Relaxed point defects in SrTiTeO6 (P-31c)

Each is one defect in a periodic cell, named by the atoms that it adds and removes. Nearby atoms may have rearranged, and its site needn't be the most stable one. Unless it was free, the lattice is the bulk crystal's, which may come from another functional.

One O vacancy (O47Sr8Te8Ti8), relaxed in r2SCAN:
71
Lattice="-10.3965 0 0 5.1982 -9.0036 0 0 0 10.709" pbc="T T T"
Sr -5.121 -8.9 0.001
Sr -5.262 -0.164 0.014
O -0.686 -4.464 1.539
O 1.967 -8.924 1.607
O -0.991 -7.345 1.578
O 4.201 -7.301 1.648
O -3.559 -6.304 1.604
O 1.674 -6.171 1.604
O -5.736 -4.522 1.602
O -3.621 -2.765 1.576
O 1.564 -2.808 1.569
O -6.197 -1.836 1.58
O -0.969 -1.675 1.57
O -8.371 -0.02 1.605
Ti -0.008 -5.99 2.573
Te -0.037 -2.996 2.611
Ti -2.617 -1.457 2.639
Te -2.563 -7.549 2.686
Te 2.605 -7.462 2.701
Ti -5.155 -6.036 2.737
Te -5.175 -3.038 2.695
Ti -7.783 -1.553 2.695
O -1.607 -6.262 3.733
O 0.536 -4.467 3.707
O -1.587 -2.74 3.726
O 0.979 -1.785 3.74
O -4.243 -1.721 3.737
O 3.182 -8.956 3.783
O -4.152 -7.36 3.778
O 1.021 -7.227 3.756
O -6.799 -6.224 3.812
O -4.501 -4.492 3.755
O -6.777 -2.867 3.753
O -7.138 -0.026 3.757
Sr -2.493 -4.482 5.331
Sr 0.053 -0.164 5.284
Sr 0.11 -8.938 5.376
Sr 2.439 -4.473 5.355
O -5.82 -4.397 6.722
O -3.259 -8.957 6.949
O -3.51 -6.174 6.869
O -0.478 -4.479 6.896
O -8.783 -2.667 6.914
O -3.547 -2.703 6.856
O -6.218 -1.594 6.887
O 2.068 -8.929 7.049
O -0.886 -7.233 6.966
O -0.99 -1.653 6.986
O 1.685 -6.227 7.13
Te -5.242 -6.053 7.84
Ti -5.235 -3.011 7.819
Ti -2.614 -7.41 8.032
Te 0.004 -5.942 8.036
Te -2.603 -1.492 8.029
Te -7.783 -1.423 7.994
Ti 0.033 -2.951 8.089
Ti 2.428 -7.5 8.469
O -4.726 -4.578 8.95
O -6.82 -2.737 9.012
O -1.958 -8.986 9.085
O -4.147 -7.189 9.108
O -1.6 -6.073 9.069
O 0.657 -4.496 9.127
O -1.646 -2.82 9.065
O -4.181 -1.752 9.071
O -9.355 -1.665 9.12
O -1.967 -0.082 9.22
O 0.81 -7.273 9.286
O 3.539 -6.342 9.287
Sr -2.779 -4.519 10.64
Sr -7.69 -4.42 10.691
